Relaxed point defects in Ti4MoC4 (I4/m)

Each is one defect in a periodic cell, named by the atoms that it adds and removes. Nearby atoms may have rearranged, and its site needn't be the most stable one. Unless it was free, the lattice is the bulk crystal's, which may come from another functional.

One interstitial He atom (C32HeMo8Ti32), relaxed in r2SCAN with the lattice free:
73
Lattice="-6.8165 6.8165 0 6.8165 6.8165 0 0 6.8164 -8.6876" pbc="T T T"
C -0.685 8.852 -8.683
Ti 1.269 9.492 -8.684
Ti -1.309 10.981 -8.677
Ti -4.168 12.354 -8.684
Ti 2.641 12.352 -8.677
C 4.771 12.976 -8.683
C -4.809 14.308 -8.683
Ti -2.679 14.932 -8.677
Ti 4.13 14.929 -8.684
Ti 1.271 16.302 -8.677
Ti -1.307 17.791 -8.684
C 0.647 18.431 -8.683
Mo -0.019 13.642 -8.649
Mo -0.019 6.825 -8.246
Ti 2.107 7.571 -6.513
C -2.77 8.212 -6.505
Ti -0.765 8.951 -6.513
C 1.368 9.576 -6.505
Mo -3.427 10.233 -6.547
Mo 3.389 10.233 -6.547
C -1.399 10.914 -6.511
C 5.411 10.89 -6.505
Ti -6.089 11.515 -6.513
Ti 0.722 11.52 -6.52
C -4.084 12.255 -6.505
C 2.708 12.261 -6.511
Ti -2.141 12.901 -6.52
Ti 4.671 12.895 -6.513
Ti 2.103 14.382 -6.52
C -2.746 15.022 -6.511
Ti -0.76 15.763 -6.52
C 1.361 16.369 -6.511
C 0.649 4.792 -4.352
C -2.052 6.157 -4.352
Mo -0.019 6.825 -4.37
C 2.014 7.493 -4.352
Ti -2.682 8.117 -4.351
Ti 4.134 8.114 -4.35
C -0.687 8.858 -4.352
Ti -5.546 9.489 -4.35
Ti 1.273 9.488 -4.351
Ti -1.308 10.978 -4.35
Ti 5.505 10.979 -4.351
C 0.647 11.616 -4.357
Ti -4.172 12.35 -4.351
Ti 2.645 12.352 -4.35
C -2.045 12.975 -4.357
C 2.006 14.308 -4.357
C -0.685 15.667 -4.357
Mo -0.019 13.641 -4.322
C -1.405 4.095 -2.167
Ti 0.725 4.706 -2.178
C 2.711 5.439 -2.167
Ti -2.138 6.081 -2.178
Ti -4.661 7.584 -2.186
Ti 2.1 7.569 -2.178
C -2.749 8.211 -2.167
C 4.072 8.193 -2.157
Ti -0.763 8.944 -2.178
Ti 6.038 8.999 -2.186
C -5.468 9.55 -2.157
C 1.367 9.555 -2.167
Mo -3.427 10.233 -2.207
Mo 3.389 10.233 -2.207
C -1.387 10.917 -2.157
Ti 0.74 11.467 -2.186
C 2.706 12.274 -2.157
Ti -2.193 12.882 -2.186
He -0.019 13.642 -1.457
C 0.648 4.798 -0.012
C -2.046 6.158 -0.012
C 2.008 7.493 -0.012
C -0.686 8.853 -0.012

One interstitial H atom (C32HMo8Ti32), relaxed in r2SCAN with the lattice free:
73
Lattice="-6.7995 6.7995 0 6.7995 6.7995 0 0 -6.7995 -8.6877" pbc="T T T"
C -1.377 -2.751 -6.52
Ti 0.734 -2.13 -6.521
C 2.729 -1.393 -6.52
Ti -2.116 -0.754 -6.519
Ti -4.692 0.722 -6.521
Ti 2.106 0.72 -6.519
C -2.739 1.359 -6.52
C 4.061 1.354 -6.52
Ti -0.745 2.096 -6.521
Ti 6.057 2.094 -6.519
C -5.429 2.717 -6.52
C 1.366 2.716 -6.52
Mo -3.405 3.382 -6.527
Mo 3.394 3.382 -6.548
C -1.381 4.048 -6.52
Ti 0.732 4.671 -6.519
C 2.728 5.411 -6.52
Ti -2.118 6.043 -6.521
Ti 4.134 1.272 -4.352
Ti 1.284 2.643 -4.352
Ti 5.505 4.122 -4.352
Ti 2.655 5.493 -4.352
C 0.66 -2.043 -4.348
C -2.031 -0.682 -4.35
Mo -0.005 -0.017 -4.349
C 2.02 0.648 -4.35
Ti -2.666 1.272 -4.346
C -0.671 2.008 -4.348
Ti -5.516 2.643 -4.346
Ti -1.294 4.122 -4.346
C 0.66 4.757 -4.35
Ti -4.144 5.493 -4.346
C -2.031 6.117 -4.348
Mo -0.005 6.782 -4.349
C 2.02 7.447 -4.348
C -0.671 8.807 -4.35
Ti 2.108 0.722 -2.177
C -2.739 1.354 -2.178
Ti -0.742 2.094 -2.179
C 1.371 2.717 -2.178
Mo 3.394 3.382 -2.171
C -1.377 4.049 -2.178
C 5.418 4.048 -2.178
Ti -6.068 4.671 -2.179
Ti 0.734 4.669 -2.177
C -4.072 5.411 -2.178
C 2.729 5.406 -2.178
Ti -2.116 6.045 -2.179
Ti 4.681 6.043 -2.177
Ti 2.106 7.519 -2.179
C -2.739 8.158 -2.178
Ti -0.745 8.895 -2.177
C 1.366 9.515 -2.178
Mo -3.405 3.382 -2.15
C -0.668 2.006 -0.005
Ti 1.281 2.642 -0.005
Ti -1.294 4.122 -0.005
C 0.664 4.758 -0.005
Ti -4.145 5.493 -0.005
Ti 2.654 5.496 -0.005
C -2.029 6.12 -0.005
C 4.77 6.113 -0.005
Mo -0.005 6.782 -0.005
C 2.018 7.445 -0.005
C -4.781 7.451 -0.005
Ti -2.665 8.069 -0.005
Ti 4.134 8.071 -0.005
C -0.674 8.806 -0.005
Ti 1.284 9.442 -0.005
H 3.394 10.182 -0.005
Ti -1.292 10.922 -0.005
C 0.657 11.559 -0.005
Mo -0.005 13.582 -0.005

One interstitial B atom (BC32Mo8Ti32), relaxed in r2SCAN with the lattice free:
73
Lattice="-6.8159 6.8159 0 6.8159 6.8159 0 0 -6.8159 -8.6902" pbc="T T T"
C -0.671 -4.776 -8.677
Ti 1.294 -4.141 -8.685
Ti -4.14 -1.296 -8.685
C 4.774 -0.672 -8.677
Mo 0 -0.002 -8.683
C -4.774 0.669 -8.677
Ti 4.139 1.292 -8.685
Ti -1.294 4.138 -8.685
C 0.67 4.772 -8.677
C -1.379 -2.74 -6.518
Ti 0.746 -2.13 -6.522
C 2.738 -1.38 -6.518
Ti -2.128 -0.748 -6.522
Ti -4.688 0.745 -6.52
Ti 2.128 0.745 -6.522
C -2.738 1.377 -6.518
C 4.078 1.377 -6.524
Ti -0.747 2.126 -6.522
Ti 6.069 2.126 -6.52
C -5.438 2.736 -6.524
C 1.378 2.736 -6.518
Mo -3.408 3.406 -6.521
Mo 3.408 3.406 -6.521
C -1.379 4.076 -6.524
Ti 0.746 4.686 -6.52
C 2.738 5.436 -6.524
Ti -2.128 6.067 -6.52
C 0.67 -2.044 -4.365
C -2.042 -0.672 -4.365
C 2.042 0.669 -4.365
Ti -2.676 1.292 -4.356
C -0.671 2.04 -4.365
Ti 1.294 2.674 -4.356
Ti 5.522 4.138 -4.356
Ti -4.14 5.52 -4.356
Mo 0 6.814 -4.359
Ti 4.149 1.287 -4.342
Ti -5.527 2.665 -4.342
Ti -1.289 4.147 -4.342
C 0.667 4.785 -4.349
Ti 2.667 5.525 -4.342
C -2.029 6.146 -4.349
C 2.029 7.482 -4.349
C -0.668 8.843 -4.349
Mo 0 -0.002 -4.223
B 0 -0.002 -2.176
Ti 2.109 0.738 -2.176
C -2.758 1.386 -2.176
Ti -0.74 2.108 -2.176
C 1.388 2.756 -2.176
Mo -3.408 3.406 -2.176
Mo 3.408 3.406 -2.176
C -1.385 4.095 -2.176
C 5.427 4.057 -2.176
Ti -6.076 4.705 -2.176
Ti 0.738 4.691 -2.176
C -4.059 5.426 -2.176
C 2.719 5.429 -2.176
Ti -2.124 6.075 -2.176
Ti 4.706 6.074 -2.176
Ti 2.123 7.553 -2.176
C -2.719 8.199 -2.176
Ti -0.739 8.937 -2.176
C 1.385 9.533 -2.176
Mo 0 -0.002 -0.129
Ti -1.289 4.147 -0.01
C 0.667 4.785 -0.003
Ti 2.667 5.525 -0.01
C -2.029 6.146 -0.003
C 2.029 7.482 -0.003
Ti -2.667 8.103 -0.01
C -0.668 8.843 -0.003
Ti 1.289 9.481 -0.01

One interstitial Zn atom (C32Mo8Ti32Zn), relaxed in r2SCAN with the lattice free:
73
Lattice="-6.8422 6.8422 0 6.8422 6.8422 0 0 -6.8422 -8.7097" pbc="T T T"
C -1.372 -2.754 -6.515
Ti 0.755 -2.135 -6.523
C 2.752 -1.397 -6.533
Ti -2.137 -0.753 -6.529
Ti -4.719 0.748 -6.523
Ti 2.131 0.734 -6.529
C -2.758 1.378 -6.533
C 4.095 1.359 -6.515
Ti -0.76 2.116 -6.523
Ti 6.096 2.124 -6.529
C -5.457 2.746 -6.533
C 1.366 2.735 -6.515
Mo -3.424 3.411 -6.516
C -1.39 4.077 -6.533
Ti 0.74 4.699 -6.529
C 2.742 5.464 -6.515
Ti -2.129 6.075 -6.523
Mo 3.418 3.411 -6.366
C 0.668 -2.04 -4.358
C -2.033 -0.68 -4.36
Mo -0.003 -0.01 -4.359
C 2.028 0.661 -4.36
Ti -2.671 1.269 -4.364
Ti 4.171 1.269 -4.354
C -0.674 2.021 -4.358
Ti -5.566 2.659 -4.364
Ti 1.276 2.659 -4.354
Ti -1.282 4.164 -4.364
Ti 5.561 4.164 -4.354
C 0.668 4.802 -4.36
Ti -4.176 5.554 -4.364
Ti 2.666 5.554 -4.354
C -2.033 6.162 -4.358
Mo -0.003 6.833 -4.359
C 2.028 7.503 -4.358
C -0.674 8.863 -4.36
Mo -3.424 3.411 -2.352
Ti 2.123 0.748 -2.195
C -2.748 1.359 -2.203
Ti -0.746 2.124 -2.189
C 1.385 2.746 -2.185
Mo 3.418 3.411 -2.203
C -1.372 4.088 -2.203
C 5.452 4.077 -2.185
Ti -6.102 4.699 -2.189
Ti 0.755 4.707 -2.195
C 2.752 5.445 -2.185
C -4.1 5.464 -2.203
Ti -2.137 6.089 -2.189
Ti 4.714 6.075 -2.195
Ti 2.131 7.576 -2.189
C -2.758 8.22 -2.185
Ti -0.76 8.958 -2.195
C 1.366 9.577 -2.203
C -0.667 2.029 -0.004
Ti 1.291 2.672 -0.004
Ti -1.178 4.204 -0.004
C 0.713 4.817 -0.004
Ti 2.679 5.538 -0.004
Ti -4.216 5.657 -0.004
C 4.824 6.117 -0.004
C -2.041 6.169 -0.004
Mo -0.003 6.833 -0.004
C -4.829 7.548 -0.004
C 2.036 7.496 -0.004
Ti 4.21 8.008 -0.004
Ti -2.684 8.127 -0.004
C -0.719 8.848 -0.004
Ti 1.173 9.462 -0.004
Zn 3.418 10.254 -0.004
Ti -1.297 10.993 -0.004
C 0.661 11.636 -0.004
Mo -0.003 13.675 -0.004

One interstitial O atom (C32Mo8OTi32, net moment 1.2 μB), relaxed in r2SCAN with the lattice free:
73
Lattice="-6.7982 6.7982 0 6.7982 6.7982 0 0 -6.7982 -8.6882" pbc="T T T"
C -1.368 -2.742 -6.518
Ti 0.73 -2.122 -6.525
C 2.732 -1.382 -6.523
Ti -2.107 -0.742 -6.51
Ti -4.688 0.723 -6.525
Ti 2.101 0.722 -6.51
C -2.738 1.363 -6.523
C 4.063 1.356 -6.518
Ti -0.735 2.103 -6.525
Ti 6.064 2.094 -6.51
C -5.428 2.725 -6.523
C 1.363 2.723 -6.518
Mo -3.402 3.39 -6.497
C -1.376 4.054 -6.523
Ti 0.729 4.685 -6.51
C 2.73 5.423 -6.518
Ti -2.116 6.056 -6.525
Mo 3.396 3.39 -6.359
C 0.663 -2.032 -4.351
Ti 4.136 1.277 -4.354
C -0.669 2.013 -4.351
Ti 1.283 2.65 -4.354
Ti 5.509 4.129 -4.354
Ti 2.657 5.502 -4.354
C -2.025 6.122 -4.351
C 2.02 7.455 -4.351
C -2.025 -0.676 -4.346
Mo -0.003 -0.01 -4.348
C 2.02 0.657 -4.346
Ti -2.662 1.277 -4.343
Ti -5.515 2.65 -4.343
Ti -1.289 4.129 -4.343
C 0.663 4.766 -4.346
Ti -4.141 5.502 -4.343
Mo -0.003 6.789 -4.348
C -0.669 8.811 -4.346
Mo -3.402 3.39 -2.337
Ti 2.11 0.723 -2.171
C -2.735 1.356 -2.179
Ti -0.735 2.094 -2.187
C 1.37 2.725 -2.174
Mo 3.396 3.39 -2.199
C -1.368 4.056 -2.179
C 5.423 4.054 -2.174
Ti -6.069 4.685 -2.187
Ti 0.73 4.676 -2.171
C -4.069 5.423 -2.179
C 2.732 5.416 -2.174
Ti -2.107 6.057 -2.187
Ti 4.683 6.056 -2.171
Ti 2.101 7.521 -2.187
C -2.738 8.161 -2.174
Ti -0.735 8.901 -2.171
C 1.363 9.521 -2.179
C -0.678 2.022 -0.004
Ti 1.28 2.652 -0.004
Ti -1.334 4.114 -0.004
C 0.669 4.771 -0.004
Ti -4.126 5.457 -0.004
Ti 2.659 5.506 -0.004
C -2.034 6.113 -0.004
C 4.778 6.117 -0.004
Mo -0.003 6.789 -0.004
C -4.783 7.46 -0.004
C 2.029 7.464 -0.004
Ti -2.665 8.071 -0.004
Ti 4.121 8.12 -0.004
C -0.674 8.806 -0.004
Ti 1.329 9.463 -0.004
O 3.396 10.188 -0.004
Ti -1.285 10.925 -0.004
C 0.673 11.555 -0.004
Mo -0.003 13.587 -0.004

One interstitial S atom (C32Mo8STi32), relaxed in r2SCAN with the lattice free:
73
Lattice="-6.8256 6.8429 0 6.8218 6.8391 0 6.8237 -0.0019 -8.7311" pbc="T T T"
C 6.196 1.995 -8.726
Ti 5.556 4.115 -8.716
C 7.527 4.752 -8.716
C 4.82 6.127 -8.719
C 11.658 6.135 -8.711
Mo 0.034 6.804 -8.72
C 8.904 7.489 -8.709
Ti 4.185 8.093 -8.719
C 6.194 8.851 -8.718
Ti 8.153 9.503 -8.715
C 7.528 11.607 -8.726
Ti 9.532 5.531 -8.602
Mo 3.45 3.382 -6.564
C 5.48 4.055 -6.557
Ti 0.776 4.663 -6.554
C 2.772 5.43 -6.58
Ti 4.732 6.054 -6.565
Ti 2.162 7.569 -6.566
C 4.119 8.192 -6.566
Ti 6.111 8.943 -6.556
C 8.236 9.552 -6.554
C 4.121 1.351 -6.536
Ti 6.113 2.102 -6.547
Ti 7.599 4.661 -6.549
C 9.595 5.428 -6.522
Ti 8.986 7.567 -6.537
C 1.413 9.554 -6.548
Mo 3.448 10.223 -6.539
C 5.478 10.896 -6.546
Ti 4.73 12.895 -6.538
Ti 2.709 5.533 -4.501
Ti 4.187 1.252 -4.383
Ti 1.326 2.636 -4.357
Ti 5.577 4.119 -4.362
C 0.703 4.754 -4.387
C 7.53 4.766 -4.376
C -2.003 6.129 -4.384
C 4.834 6.137 -4.392
Mo 6.857 6.802 -4.383
C 2.081 7.491 -4.394
C 8.888 7.468 -4.37
Ti 4.195 8.103 -4.369
C 6.194 8.836 -4.377
C -0.63 8.852 -4.384
Ti 1.329 9.504 -4.387
Ti 5.554 10.956 -4.386
Ti 2.706 12.353 -4.358
Mo 0.033 6.809 -4.185
Ti 2.14 0.665 -2.186
C 1.433 2.679 -2.186
Mo 3.52 3.195 -2.186
C -1.353 4.036 -2.186
C 5.491 4.057 -2.186
Ti 0.634 4.649 -2.186
S 2.83 5.424 -2.186
Ti -2.058 6.069 -2.186
Ti 4.992 6.14 -2.186
C 0.041 6.799 -2.186
Ti 2.119 7.672 -2.186
C -2.698 8.131 -2.186
C 4.148 8.207 -2.186
Ti -0.663 8.89 -2.186
Ti 6.12 8.92 -2.186
C 1.42 9.59 -2.186
Mo 3.455 10.257 -2.186
Ti 0.778 11.529 -2.186
C 2.759 12.258 -2.186
Mo 0.033 6.809 -0.186
Ti 1.326 2.636 -0.014
Ti -4.116 5.514 -0.013
C -4.759 7.472 -0.002
Ti 4.195 8.103 -0.002
Ti -1.248 10.961 -0.01

One interstitial Mg atom (C32MgMo8Ti32), relaxed in r2SCAN with the lattice free:
73
Lattice="-6.8632 6.8085 0 6.8572 6.8026 0 0.003 -6.8055 -8.7357" pbc="T T T"
Mo -3.407 3.439 -6.737
C -1.347 -2.713 -6.551
Ti -2.096 -0.718 -6.565
Ti 2.188 0.744 -6.586
C 4.145 1.349 -6.605
Ti 6.134 2.1 -6.594
Ti 0.753 4.717 -6.557
C 2.786 5.45 -6.555
Ti 0.743 -2.113 -6.532
C 2.784 -1.341 -6.543
Ti -4.679 0.75 -6.534
C -2.721 1.39 -6.534
Ti -0.708 2.126 -6.544
C -5.46 2.746 -6.544
C 1.394 2.759 -6.532
Mo 3.434 3.438 -6.514
C -1.353 4.096 -6.532
Ti -2.089 6.052 -6.329
C 0.705 -2.019 -4.388
C -2.041 -0.669 -4.422
Mo 0.032 0.02 -4.392
C 2.068 0.685 -4.367
Ti -2.656 1.31 -4.384
Ti 4.204 1.307 -4.361
C -0.652 2.035 -4.368
Ti -5.555 2.67 -4.376
Ti 1.305 2.667 -4.37
Ti 5.609 4.128 -4.402
C 0.702 4.787 -4.357
Ti -4.18 5.538 -4.354
Ti 2.68 5.535 -4.391
Mo 0.029 6.826 -4.353
C 2.065 7.49 -4.378
C -0.655 8.841 -4.378
Ti -1.251 4.131 -4.343
C -2.044 6.137 -4.323
Ti 4.771 6.049 -2.416
Ti 2.181 0.747 -2.212
Ti -0.726 2.103 -2.151
C 1.4 2.743 -2.201
Mo -3.427 3.441 -2.231
C -1.35 4.092 -2.195
C 5.507 4.093 -2.213
Ti -6.108 4.719 -2.188
Ti 0.74 4.693 -2.213
C -4.075 5.453 -2.19
C 2.781 5.464 -2.202
Ti -2.099 6.087 -2.18
Ti 2.185 7.55 -2.159
C -2.724 8.196 -2.212
Ti -0.711 8.931 -2.201
C 1.392 9.565 -2.213
C -2.715 1.352 -2.14
Mo 3.454 3.436 -2.009
C -0.733 1.965 -0.005
Ti 1.365 2.717 -0.005
C 3.457 3.441 -0.005
Ti -1.251 4.193 -0.005
C 0.684 4.808 -0.005
Ti 2.548 5.435 -0.005
Ti -4.058 5.461 -0.005
C -2.003 6.146 -0.005
Mo -6.539 6.861 -0.005
Mo 0.001 6.862 -0.005
Mg 4.687 6.897 -0.005
C -4.707 7.488 -0.005
C 2.11 7.552 -0.005
Ti -2.66 8.15 -0.005
C -0.674 8.883 -0.005
Ti 3.833 9.013 -0.005
Ti 1.26 9.516 -0.005
Ti -1.294 10.887 -0.005
C 0.71 11.637 -0.005

One interstitial P atom (C32Mo8PTi32), relaxed in r2SCAN with the lattice free:
73
Lattice="-6.8297 6.8436 0 6.8261 6.84 0 6.8279 -0.0018 -8.7346" pbc="T T T"
C 6.199 1.999 -8.73
Ti 5.56 4.12 -8.718
C 7.525 4.759 -8.712
C 4.821 6.132 -8.723
C 11.673 6.144 -8.711
Mo 0.039 6.811 -8.715
C 8.905 7.496 -8.706
Ti 4.187 8.1 -8.724
C 6.196 8.856 -8.721
Ti 8.158 9.504 -8.718
C 7.533 11.615 -8.733
Ti 9.532 5.535 -8.6
Mo 3.452 3.39 -6.564
C 5.483 4.06 -6.559
Ti 0.774 4.669 -6.56
C 2.774 5.437 -6.588
Ti 4.737 6.061 -6.571
Ti 2.165 7.576 -6.571
C 4.122 8.199 -6.568
Ti 6.115 8.948 -6.558
C 1.414 9.561 -6.551
C 8.242 9.559 -6.557
C 4.124 1.358 -6.541
Ti 6.117 2.106 -6.55
Ti 7.602 4.667 -6.548
C 9.602 5.435 -6.521
Ti 8.993 7.574 -6.538
Mo 3.45 10.232 -6.544
C 5.481 10.902 -6.55
Ti 4.735 12.903 -6.537
Ti 2.704 5.536 -4.508
Ti 4.189 1.258 -4.384
Ti 1.327 2.643 -4.358
Ti 5.579 4.125 -4.362
C 0.697 4.761 -4.396
C 7.534 4.773 -4.375
C -2.007 6.134 -4.385
C 4.845 6.146 -4.397
Mo 6.867 6.809 -4.393
C 2.077 7.498 -4.402
C 8.894 7.476 -4.37
Ti 4.197 8.105 -4.371
C 6.197 8.841 -4.378
C -0.632 8.858 -4.387
Ti 1.33 9.506 -4.39
Ti 5.559 10.962 -4.39
Ti 2.708 12.359 -4.356
Mo 0.028 6.816 -4.188
Ti 2.15 0.677 -2.187
C 1.421 2.673 -2.187
Mo 3.52 3.221 -2.187
C -1.361 4.037 -2.187
C 5.51 4.062 -2.187
Ti 0.647 4.665 -2.187
P 2.826 5.417 -2.187
Ti -2.056 6.071 -2.187
Ti 4.959 6.131 -2.187
C 0.029 6.809 -2.187
Ti 2.112 7.656 -2.187
C -2.703 8.137 -2.187
C 4.152 8.217 -2.187
Ti -0.668 8.893 -2.187
Ti 6.124 8.93 -2.187
C 1.422 9.595 -2.187
Mo 3.452 10.251 -2.187
Ti 0.779 11.53 -2.187
C 2.762 12.261 -2.187
Mo 0.028 6.816 -0.185
Ti 1.327 2.643 -0.016
Ti -4.118 5.519 -0.017
C -4.762 7.479 -0.003
Ti 4.197 8.105 -0.003
Ti -1.251 10.969 -0.011

One interstitial F atom (C32FMo8Ti32), relaxed in r2SCAN with the lattice free:
73
Lattice="-6.8012 6.8252 -0.0044 6.7997 6.8237 -0.0025 6.7993 0.0036 -8.7002" pbc="T T T"
C 6.119 1.997 -8.693
Ti 8.099 2.632 -8.66
Ti 5.526 4.122 -8.675
C 7.482 4.751 -8.652
Ti 9.473 5.499 -8.662
C 4.786 6.121 -8.67
C 11.575 6.117 -8.677
Mo 6.835 6.794 -8.682
C 2.038 7.463 -8.662
C 8.873 7.472 -8.669
Ti 4.161 8.078 -8.658
C 6.142 8.828 -8.653
Ti 8.109 9.459 -8.675
Ti 5.538 10.926 -8.658
C 7.483 11.579 -8.676
Mo 6.798 13.614 -8.673
Ti 2.662 5.521 -8.65
Ti 10.949 8.068 -8.564
C 4.093 1.329 -6.484
Ti 6.092 2.088 -6.48
Mo 3.41 3.385 -6.492
C 5.442 4.045 -6.495
Ti 0.747 4.662 -6.483
Ti 7.539 4.672 -6.504
C 2.749 5.411 -6.499
C 9.546 5.426 -6.501
Ti 4.708 6.04 -6.495
Ti 2.116 7.518 -6.504
Ti 8.924 7.523 -6.48
C 4.091 8.148 -6.504
Ti 6.097 8.907 -6.507
C 1.378 9.532 -6.509
C 8.191 9.532 -6.495
C 5.45 10.872 -6.507
Ti 4.715 12.876 -6.502
Mo 3.408 10.218 -6.324
Ti 4.134 8.107 -4.431
Ti 4.159 1.247 -4.324
Ti 1.306 2.639 -4.32
Ti 5.542 4.093 -4.327
C 0.697 4.758 -4.328
C 7.461 4.765 -4.315
Ti 2.682 5.493 -4.321
C -1.997 6.137 -4.323
C 4.785 6.109 -4.294
Mo 0.03 6.785 -4.305
Mo 6.796 6.789 -4.333
C 2.063 7.45 -4.318
C 8.83 7.476 -4.32
C -0.669 8.818 -4.327
C 6.14 8.81 -4.298
Ti 1.349 9.47 -4.314
C 3.406 10.214 -4.318
Ti 5.489 10.93 -4.317
Ti 2.677 12.299 -4.347
Mo 3.356 10.383 -2.317
Ti 2.137 0.694 -2.154
Ti -0.718 8.897 -2.152
C 2.739 12.253 -2.153
C 1.366 2.692 -2.142
Mo 3.389 3.339 -2.132
C -1.366 4.042 -2.124
C 5.437 4.027 -2.14
Ti 0.74 4.675 -2.149
C 2.737 5.402 -2.143
Ti 4.701 5.907 -2.144
Ti -2.057 6.094 -2.129
Ti 1.874 7.42 -2.131
F 4.09 8.035 -2.126
C -2.713 8.161 -2.144
Ti 6.19 8.953 -2.139
C 1.411 9.526 -2.124
Ti 0.704 11.494 -2.132
